Relaxed structures: CuGePS

Films of CuGePS with (11-20) faces were cut to different thicknesses. Each has the bulk's composition, and bare surfaces. Indices refer to the conventional cell of the ordered crystal (R3m). The in-plane lattice was held at the bulk's, and all atoms relaxed.

The (11-20) surface of CuGePS (R3m), 3.7 Å film, relaxed in r2SCAN:
8
Lattice="6.5236 0.0095 0 -2.1603 6.1187 0 0 0 14.8674" pbc="T T F"
S 5.279 0.97 6.241
P 0.959 3.877 6.447
Ge 1.413 6.018 7.099
Cu -0.971 2.963 7.201
Cu -2.051 6.022 7.667
Ge 2.493 2.958 7.768
P 2.039 0.817 8.42
S 4.199 4.029 8.627

The (11-20) surface of CuGePS (R3m), 3.7 Å film, relaxed in PBEsol:
8
Lattice="6.4775 0.0011 0 -2.1529 6.0977 0 0 0 14.8674" pbc="T T F"
S 5.255 0.99 6.233
P 0.938 3.842 6.431
Ge 1.415 5.974 7.117
Cu -0.993 2.959 7.212
Ge 2.491 2.925 7.75
Cu -2.069 6.008 7.655
P 2.014 0.793 8.436
S 4.178 4.038 8.634

The (11-20) surface of CuGePS (R3m), 5.6 Å film, relaxed in r2SCAN:
12
Lattice="6.5236 0.0095 0 -2.1603 6.1187 0 0 0 16.7347" pbc="T T F"
S 5.328 0.861 6.316
P 1.165 3.758 6.32
Ge 1.327 5.956 6.864
Cu -0.818 2.952 6.963
Cu 6.262 0.215 8.367
P 1.958 0.852 8.367
Ge 2.182 3.244 8.367
S 4.314 4.007 8.367
Cu -0.818 2.952 9.772
Ge 1.327 5.956 9.871
S 5.328 0.861 10.418
P 1.165 3.758 10.415

The (11-20) surface of CuGePS (R3m), 5.6 Å film, relaxed in PBEsol:
12
Lattice="6.4775 0.0011 0 -2.1529 6.0977 0 0 0 16.7347" pbc="T T F"
S 5.32 0.862 6.313
P 1.145 3.731 6.314
Ge 1.329 5.922 6.919
Cu -0.818 2.923 7.006
Cu 6.168 0.224 8.367
P 1.906 0.845 8.367
Ge 2.154 3.232 8.367
S 4.295 4.02 8.367
Cu -0.818 2.923 9.729
Ge 1.329 5.922 9.815
S 5.32 0.862 10.421
P 1.145 3.731 10.42

The (11-20) surface of CuGePS (R3m), 7.5 Å film, relaxed in r2SCAN:
16
Lattice="6.5236 0.0095 0 -2.1603 6.1187 0 0 0 18.6021" pbc="T T F"
S 5.38 0.91 6.193
P 1.144 3.777 6.353
Ge 1.483 5.965 6.921
Cu -0.828 2.96 7.007
Cu 6.341 0.111 8.152
P 2.032 0.758 8.34
Ge 2.198 3.128 8.292
S 4.292 3.935 8.449
S 5.372 0.876 10.153
Ge 3.278 0.069 10.31
P 0.952 3.817 10.262
Cu 5.261 3.171 10.45
Cu -1.909 6.019 11.596
Ge 2.563 2.906 11.681
P 2.225 0.718 12.249
S 4.3 3.969 12.409

The (11-20) surface of CuGePS (R3m), 7.5 Å film, relaxed in PBEsol:
16
Lattice="6.4775 0.0011 0 -2.1529 6.0977 0 0 0 18.6021" pbc="T T F"
S 5.371 0.935 6.195
P 1.137 3.754 6.347
Cu -0.822 2.958 7.044
Ge 1.506 5.932 6.974
Cu 6.248 0.092 8.143
P 1.99 0.732 8.346
Ge 2.162 3.101 8.3
S 4.267 3.929 8.466
S 5.343 0.88 10.136
Ge 3.239 0.052 10.302
P 0.913 3.781 10.256
Cu 5.172 3.141 10.459
Ge 2.583 2.883 11.628
Cu -1.898 6.007 11.558
P 2.213 0.705 12.255
S 4.294 3.984 12.407

The (11-20) surface of CuGePS (R3m), 9.3 Å film, relaxed in r2SCAN:
20
Lattice="6.5236 0.0095 0 -2.1603 6.1187 0 0 0 20.4695" pbc="T T F"
S 5.382 0.889 6.214
P 1.199 3.76 6.35
Ge 1.481 5.943 6.925
Cu -0.764 2.933 6.98
Cu 6.314 0.12 8.201
P 2.007 0.786 8.326
Ge 2.263 3.161 8.314
S 4.353 3.94 8.374
Ge 3.229 0.034 10.235
S 5.328 0.813 10.235
Cu 5.414 3.114 10.235
P 1.008 3.783 10.235
P 2.007 0.786 12.143
S 4.353 3.94 12.095
Ge 2.263 3.161 12.156
Cu 6.314 0.12 12.269
Cu -0.764 2.933 13.489
Ge 1.481 5.943 13.545
P 1.199 3.76 14.12
S 5.382 0.889 14.256

The (11-20) surface of CuGePS (R3m), 9.3 Å film, relaxed in PBEsol:
20
Lattice="6.4775 0.0011 0 -2.1529 6.0977 0 0 0 20.4695" pbc="T T F"
S 5.372 0.908 6.226
P 1.197 3.74 6.352
Cu -0.745 2.923 7.028
Ge 1.496 5.913 6.988
Cu 6.218 0.108 8.207
P 1.959 0.769 8.333
Ge 2.243 3.14 8.324
S 4.34 3.938 8.392
Ge 3.183 0.02 10.235
S 5.294 0.808 10.235
Cu 5.345 3.077 10.235
P 0.981 3.752 10.235
P 1.959 0.769 12.137
Ge 2.243 3.14 12.145
S 4.34 3.938 12.078
Cu 6.218 0.108 12.262
Cu -0.745 2.923 13.441
Ge 1.496 5.913 13.482
P 1.197 3.74 14.117
S 5.372 0.908 14.243
